Relaxed surfaces of SiZnIn2P4 (I-42m)

Miller indices refer to the conventional cell with roughly a = 5.6 Å, c = 11.2 Å. A slab's termination, or an adsorbate's site, needn't be the most stable one. Unless it was free, the lattice is the bulk crystal's, which may come from another functional.

A (102) slab with H added as an adsorbate (1 H, 8 In, 16 P, 4 Si and 4 Zn atoms, net moment 1 μB), relaxed in r2SCAN+rVV10 with the first 16 atoms held:
33
Lattice="5.6108 0 0 0 15.8289 0 0 0 20.5895" pbc="T T F"
P 1.458 3.888 5.686
P 1.634 11.674 5.824
P 1.166 0.104 5.986
P 1.346 8.156 5.956
Zn 2.543 1.986 6.5
In 2.533 5.965 6.469
In 2.58 13.953 6.492
Si 2.534 9.832 6.635
In 0.068 11.87 7.849
In 0.206 3.908 7.888
Si 0.152 0.046 7.967
P 4.364 1.822 7.997
Zn 0.104 7.873 8.036
P 4.25 9.791 8.02
P 4.425 14.027 8.158
P 4.3 5.971 8.258
P 1.503 15.799 9.83
P 1.611 7.76 9.938
P 1.447 11.923 10.029
Zn 2.851 13.839 10.003
P 1.552 4.12 10.098
Si 2.945 5.914 10.119
In 3.017 2.046 10.184
In 2.942 9.898 10.261
Zn 5.336 4.008 11.588
In 5.397 7.832 11.639
In 5.421 0.154 11.658
Si 0.115 11.811 11.818
P 4.384 13.645 11.844
P 3.956 5.858 12.105
P 4.431 10.064 12.325
P 4.22 2.122 12.435
H 3.707 13.507 13.079

A (102) slab with H added as an adsorbate (1 H, 8 In, 16 P, 4 Si and 4 Zn atoms, net moment 1 μB), relaxed in r2SCAN+rVV10 with the first 16 atoms held:
33
Lattice="5.6108 0 0 0 15.8289 0 0 0 20.5895" pbc="T T F"
P 1.458 3.888 5.686
P 1.634 11.674 5.824
P 1.166 0.104 5.986
P 1.346 8.156 5.956
Zn 2.543 1.986 6.5
In 2.533 5.965 6.469
In 2.58 13.953 6.492
Si 2.534 9.832 6.635
In 0.068 11.87 7.849
In 0.206 3.908 7.888
Si 0.152 0.046 7.967
P 4.364 1.822 7.997
Zn 0.104 7.873 8.036
P 4.25 9.791 8.02
P 4.425 14.027 8.158
P 4.3 5.971 8.258
P 1.516 15.738 9.831
P 1.62 7.768 9.936
P 1.39 11.939 10.029
P 1.603 4.118 10.076
Si 2.96 5.942 10.113
Zn 2.943 13.76 10.102
In 2.982 1.988 10.151
In 2.913 9.946 10.264
Zn 5.41 4.199 11.541
In 5.404 7.895 11.633
In 5.369 15.509 11.62
Si 0.034 11.904 11.855
P 4.637 2.035 12.086
P 3.96 5.897 12.113
P 4.092 13.517 12.19
P 4.395 10.073 12.308
H 1.008 11.996 12.979

A (102) slab with H added as an adsorbate (1 H, 8 In, 16 P, 4 Si and 4 Zn atoms, net moment 1 μB), relaxed in r2SCAN+rVV10 with the first 16 atoms held:
33
Lattice="5.6108 0 0 0 15.8289 0 0 0 20.5895" pbc="T T F"
P 1.458 3.888 5.686
P 1.634 11.674 5.824
P 1.166 0.104 5.986
P 1.346 8.156 5.956
Zn 2.543 1.986 6.5
In 2.533 5.965 6.469
In 2.58 13.953 6.492
Si 2.534 9.832 6.635
In 0.068 11.87 7.849
In 0.206 3.908 7.888
Si 0.152 0.046 7.967
P 4.364 1.822 7.997
Zn 0.104 7.873 8.036
P 4.25 9.791 8.02
P 4.425 14.027 8.158
P 4.3 5.971 8.258
P 1.49 15.738 9.842
P 1.606 7.761 9.939
P 1.406 11.95 10.045
In 2.944 1.991 10.103
P 1.591 4.129 10.083
Si 2.955 5.941 10.111
Zn 2.942 13.789 10.091
In 2.907 9.935 10.266
Zn 5.404 4.211 11.54
In 5.381 7.891 11.626
In 5.361 15.507 11.626
Si 5.605 11.905 11.812
P 4.591 2.043 12.086
P 3.941 5.894 12.122
P 4.087 13.515 12.206
P 4.404 10.078 12.316
H 3.654 2.061 13.147

A (102) slab with H added as an adsorbate (1 H, 8 In, 16 P, 4 Si and 4 Zn atoms, net moment 1 μB), relaxed in r2SCAN+rVV10 with the first 16 atoms held:
33
Lattice="5.6108 0 0 0 15.8289 0 0 0 20.5895" pbc="T T F"
P 1.458 3.888 5.686
P 1.634 11.674 5.824
P 1.166 0.104 5.986
P 1.346 8.156 5.956
Zn 2.543 1.986 6.5
In 2.533 5.965 6.469
In 2.58 13.953 6.492
Si 2.534 9.832 6.635
In 0.068 11.87 7.849
In 0.206 3.908 7.888
Si 0.152 0.046 7.967
P 4.364 1.822 7.997
Zn 0.104 7.873 8.036
P 4.25 9.791 8.02
P 4.425 14.027 8.158
P 4.3 5.971 8.258
P 1.496 15.774 9.828
P 1.514 7.744 9.984
P 1.588 4.1 10.087
Si 2.895 5.954 10.059
P 1.447 11.923 10.073
Zn 2.895 13.849 10.054
In 3.02 1.995 10.196
In 2.914 9.83 10.244
Si 5.333 11.908 11.461
Zn 5.392 3.799 11.575
In 5.338 15.743 11.609
P 4.301 5.887 11.787
P 4.137 13.592 12.132
In 0.213 7.95 12.189
P 4.421 10.096 12.276
P 4.256 1.987 12.416
H 1.169 7.652 13.595

A (102) slab (8 In, 16 P, 4 Si and 4 Zn atoms), relaxed in r2SCAN+rVV10 with the first 16 atoms held:
32
Lattice="5.6108 0 0 0 15.8289 0 0 0 20.5895" pbc="T T F"
P 1.458 3.888 5.686
P 1.634 11.674 5.824
P 1.166 0.104 5.986
P 1.346 8.156 5.956
Zn 2.543 1.986 6.5
In 2.533 5.965 6.469
In 2.58 13.953 6.492
Si 2.534 9.832 6.635
In 0.068 11.87 7.849
In 0.206 3.908 7.888
Si 0.152 0.046 7.967
P 4.364 1.822 7.997
Zn 0.104 7.873 8.036
P 4.25 9.791 8.02
P 4.425 14.027 8.158
P 4.3 5.971 8.258
P 1.495 15.777 9.831
P 1.618 7.725 9.932
Zn 2.911 13.871 10.05
P 1.561 4.102 10.091
Si 2.959 5.879 10.125
P 1.443 11.959 10.069
In 3.008 2.013 10.203
In 2.873 9.88 10.242
Si 5.336 11.921 11.452
Zn 5.354 3.939 11.589
In 5.384 7.799 11.597
In 5.338 15.788 11.62
P 3.973 5.818 12.104
P 4.149 13.595 12.134
P 4.436 10.077 12.264
P 4.265 2.035 12.404
